Relaxed structures: I-42d ZnSnP2(100) on I4mm Pb2ZrTiO6(110) [perovskite (100)]

1 cell of ZnSnP2(100) on 2 of Pb2ZrTiO6(110), with [010] along [1-11]; the film is strained by +4.0% and +0.8% in the plane and −2.5% along its normal. The learned potential PET-MAD placed the film on the substrate, for up to three pairs of terminations. DFT then relaxed up to 6 Å on each side of the interface, with the rest of the substrate held and the rest of the film rigid, and the same atoms of each slab alone.

The strained slab of I-42d ZnSnP2(100) alone (32 P, 16 Sn and 16 Zn atoms), relaxed in r2SCAN+rVV10:
64
Lattice="5.7721 0 0 -0.3536 11.5387 0 0 0 35.84" pbc="T T F"
P 2.345 4.363 6.864
P 3.853 6.001 6.927
Sn 3.439 2.331 8.276
Sn 0.152 5.151 8.294
Zn 3.193 7.639 8.474
Zn 5.355 0.268 8.668
P 4.151 9.672 9.377
P 1.525 1.157 9.603
P 1.439 6.798 9.719
P 4.499 3.874 9.965
Sn 2.626 11.093 10.95
Zn 2.933 5.35 11.018
Sn -0.109 8.3 10.999
Zn 0.161 2.432 11.118
P 1.538 3.917 12.316
P 4.555 0.964 12.399
P 4.182 6.817 12.418
P 1.321 9.673 12.547
Sn 2.985 2.465 13.771
Sn 0.016 5.341 13.773
Zn 2.81 8.229 13.769
Zn -0.161 11.122 13.768
P 4.212 9.676 15.032
P 1.476 1.015 15.169
P 1.526 6.796 15.165
P 4.384 3.904 15.292
Zn 0.1 2.46 16.513
Zn 2.902 5.352 16.513
Sn -0.077 8.235 16.516
Sn 2.726 11.11 16.517
P 1.502 3.907 17.777
P 4.589 1.026 17.91
P 4.186 6.784 17.913
P 1.321 9.673 18.037
Sn 2.985 2.465 19.26
Sn 0.016 5.341 19.262
Zn 2.81 8.229 19.258
Zn -0.161 11.122 19.257
P 4.212 9.676 20.521
P 1.476 1.015 20.658
P 1.526 6.796 20.654
P 4.384 3.904 20.781
Zn 0.1 2.46 22.002
Zn 2.902 5.352 22.002
Sn -0.077 8.235 22.005
Sn 2.726 11.11 22.006
P 1.502 3.907 23.266
P 4.589 1.026 23.399
P 4.186 6.784 23.402
P 1.321 9.673 23.526
Sn 3.023 2.515 24.743
Zn 2.758 8.222 24.69
Sn 0.083 5.354 24.794
Zn -0.165 11.119 24.768
P 4.11 9.657 25.884
P 1.596 1.028 26.117
P 1.442 6.935 26.22
P 4.447 3.888 26.394
Zn 3.411 5.972 27.079
Zn 5.597 1.903 27.336
Sn 2.625 10.933 27.532
Sn 5.214 8.096 27.554
P 5.041 0.239 28.916
P 0.436 10.188 28.958

The interface (60 O, 32 P, 20 Pb, 16 Sn, 10 Ti, 16 Zn and 10 Zr atoms), relaxed in r2SCAN+rVV10:
164
Lattice="5.7721 0 0 -0.3536 11.5387 0 0 0 56" pbc="T T F"
O 0.216 2.483 7.221
O 3.113 5.479 7.229
O 0.039 8.253 7.221
O 2.937 11.248 7.229
O 3.178 2.519 7.308
Zr 1.514 4.131 7.304
O 0.097 5.491 7.285
O 3.001 8.288 7.308
Zr 1.337 9.9 7.304
O -0.08 11.26 7.285
Ti 4.5 1.241 7.405
Ti 4.323 7.011 7.405
Pb 1.519 1.359 9.097
Pb 4.305 4.229 9.072
Pb 1.342 7.129 9.097
Pb 4.128 9.998 9.072
O 4.66 1.079 9.2
O 4.483 6.848 9.2
O 1.671 3.965 9.252
O 1.494 9.734 9.252
O 3.076 2.59 11.232
O 2.899 8.36 11.232
Zr 4.483 1.246 11.281
O 0.354 2.541 11.27
Ti 1.515 4.126 11.272
O 3.079 5.32 11.266
O 0.221 5.396 11.255
Zr 4.306 7.015 11.281
O 0.177 8.31 11.27
Ti 1.338 9.896 11.272
O 2.903 11.089 11.266
O 0.044 11.165 11.255
O 1.716 3.934 13.197
O 1.539 9.703 13.197
O 4.691 1.049 13.315
Pb 1.448 1.395 13.256
Pb 4.246 4.279 13.256
O 4.514 6.818 13.315
Pb 1.271 7.164 13.256
Pb 4.069 10.049 13.256
Ti 4.495 1.239 15.265
O 0.276 2.449 15.265
O 3.178 2.515 15.265
Zr 1.508 4.136 15.265
O 3.156 5.418 15.265
O 0.105 5.496 15.265
Ti 4.318 7.008 15.265
O 0.1 8.218 15.265
O 3.002 8.285 15.265
Zr 1.331 9.905 15.265
O 2.979 11.188 15.265
O -0.072 11.265 15.265
O 4.691 1.049 17.216
O 4.514 6.818 17.216
Pb 1.448 1.395 17.274
O 1.716 3.934 17.333
Pb 4.246 4.279 17.274
Pb 1.271 7.164 17.274
O 1.539 9.703 17.333
Pb 4.069 10.049 17.274
Zr 4.482 1.251 19.284
O 0.358 2.534 19.284
O 3.08 2.611 19.284
Ti 1.52 4.124 19.284
O 3.074 5.334 19.284
O 0.204 5.4 19.284
Zr 4.305 7.021 19.284
O 0.182 8.303 19.284
O 2.903 8.38 19.284
Ti 1.343 9.893 19.284
O 2.897 11.103 19.284
O 0.027 11.169 19.284
O 1.765 4.063 21.241
Pb 4.184 4.189 21.236
O 1.524 9.707 21.239
O 4.712 0.986 21.313
Pb 1.42 1.338 21.333
Pb 1.322 7.199 21.255
Pb 4.1 10.103 21.323
O 4.41 6.751 21.389
O 3.195 2.573 23.126
O 0.274 2.475 23.154
O 0.058 8.229 23.176
Ti 4.442 1.246 23.296
Zr 1.488 4.125 23.322
Ti 4.303 7.04 23.266
O 2.898 8.213 23.292
Zr 1.339 9.89 23.305
O 2.921 11.226 23.294
O -0.039 11.293 23.289
O 0.123 5.557 23.51
O 3.165 5.457 23.592
O 4.675 1.248 25.15
Pb 1.304 6.996 25.089
Pb 1.311 1.408 25.247
O 1.798 3.676 25.309
Pb 4.071 4.019 25.33
O 4.655 7.253 25.399
O 1.177 9.561 25.423
Pb 4.304 10.492 25.693
P 4.184 6.5 26.77
P 1.72 10.248 26.822
Sn 0.482 5.322 28.037
Sn 2.84 8.332 28.125
Zn 0 11.136 28.136
Zn 2.352 3.4 28.517
P 1.497 1.334 29.253
P 4.29 4.303 29.404
P 4.289 9.936 29.469
P 1.362 7.067 29.683
Sn -0.016 2.754 30.789
Zn -0.095 8.537 30.845
Sn 2.688 11.435 30.768
Zn 2.871 5.659 30.855
P 4.27 7.091 32.103
P 1.554 4.178 32.197
P 1.186 9.992 32.205
P 4.428 1.312 32.34
Zn 2.945 2.761 33.561
Sn -0.034 5.643 33.564
Sn 2.769 8.519 33.566
Zn -0.21 11.407 33.562
P 1.546 1.315 34.825
P 4.229 4.193 34.961
P 4.278 9.973 34.958
P 1.365 7.082 35.085
Sn 0.06 2.749 36.31
Zn 2.853 5.638 36.306
Zn -0.117 8.53 36.306
Sn 2.675 11.412 36.309
P 4.255 7.085 37.569
P 1.569 4.204 37.703
P 1.166 9.962 37.706
P 4.428 1.312 37.829
Zn 2.945 2.761 39.05
Sn -0.034 5.643 39.053
Sn 2.769 8.519 39.055
Zn -0.21 11.407 39.051
P 1.546 1.315 40.314
P 4.278 9.973 40.447
P 4.229 4.193 40.45
P 1.365 7.082 40.574
Sn 0.06 2.749 41.799
Zn 2.853 5.638 41.795
Zn -0.117 8.53 41.795
Sn 2.675 11.412 41.798
P 4.255 7.085 43.058
P 1.569 4.204 43.191
P 1.166 9.962 43.195
P 4.428 1.312 43.318
Sn 0.004 5.693 44.536
Zn -0.261 11.399 44.483
Zn 2.941 2.758 44.561
Sn 2.836 8.532 44.587
P 1.444 1.296 45.677
P 4.348 4.206 45.91
P 4.195 10.112 46.013
P 1.428 7.066 46.187
Zn 0.391 9.15 46.871
Zn 2.577 5.081 47.129
Sn -0.041 2.572 47.325
Sn 2.195 11.274 47.347
P 2.022 3.417 48.709
P 3.542 1.827 48.751
